Relaxed structures: Cu(001) on ZrN(001) (rock salt structure)

The metal film is strained to fit the substrate, and the learned potential PET-MAD placed it. DFT then relaxed the substrate's upper half and the film's two nearest planes, with the rest of the film rigid.

The strained film alone (Cu52), relaxed in r2SCAN+rVV10:
52
Lattice="6.4731 6.4731 0 -6.4731 6.4731 0 0 0 25.8048" pbc="T T F"
Cu 0.375 2.481 14.769
Cu 2.865 2.979 14.769
Cu -2.612 4.472 14.769
Cu -0.123 4.97 14.769
Cu 2.367 5.468 14.769
Cu 4.856 5.966 14.769
Cu -5.6 6.464 14.769
Cu -3.11 6.962 14.769
Cu -0.621 7.46 14.769
Cu 1.869 7.958 14.769
Cu 4.358 8.456 14.769
Cu -1.119 9.95 14.769
Cu 1.371 10.447 14.769
Cu -0.621 0.987 16.487
Cu -1.119 3.476 16.487
Cu 1.371 3.974 16.487
Cu 3.861 4.472 16.487
Cu -4.106 5.468 16.487
Cu -1.617 5.966 16.487
Cu 0.873 6.464 16.487
Cu 3.363 6.962 16.487
Cu -4.604 7.958 16.487
Cu -2.114 8.455 16.487
Cu 0.375 8.953 16.487
Cu 2.865 9.451 16.487
Cu -0.123 11.443 16.487
Cu 0.375 2.482 18.289
Cu 2.864 2.98 18.289
Cu -2.613 4.473 18.289
Cu -0.123 4.971 18.289
Cu 2.366 5.469 18.289
Cu 4.856 5.967 18.289
Cu -5.6 6.465 18.289
Cu -3.111 6.963 18.289
Cu -0.621 7.461 18.289
Cu 1.868 7.959 18.289
Cu 4.358 8.457 18.289
Cu -1.119 9.951 18.289
Cu 1.371 10.448 18.289
Cu -0.621 0.988 20.069
Cu -1.119 3.477 20.069
Cu 1.37 3.975 20.069
Cu 3.86 4.473 20.069
Cu -4.107 5.469 20.069
Cu -1.617 5.967 20.069
Cu 0.873 6.465 20.069
Cu 3.362 6.963 20.069
Cu -4.605 7.959 20.069
Cu -2.115 8.457 20.069
Cu 0.375 8.955 20.069
Cu 2.864 9.453 20.069
Cu -0.123 11.444 20.069
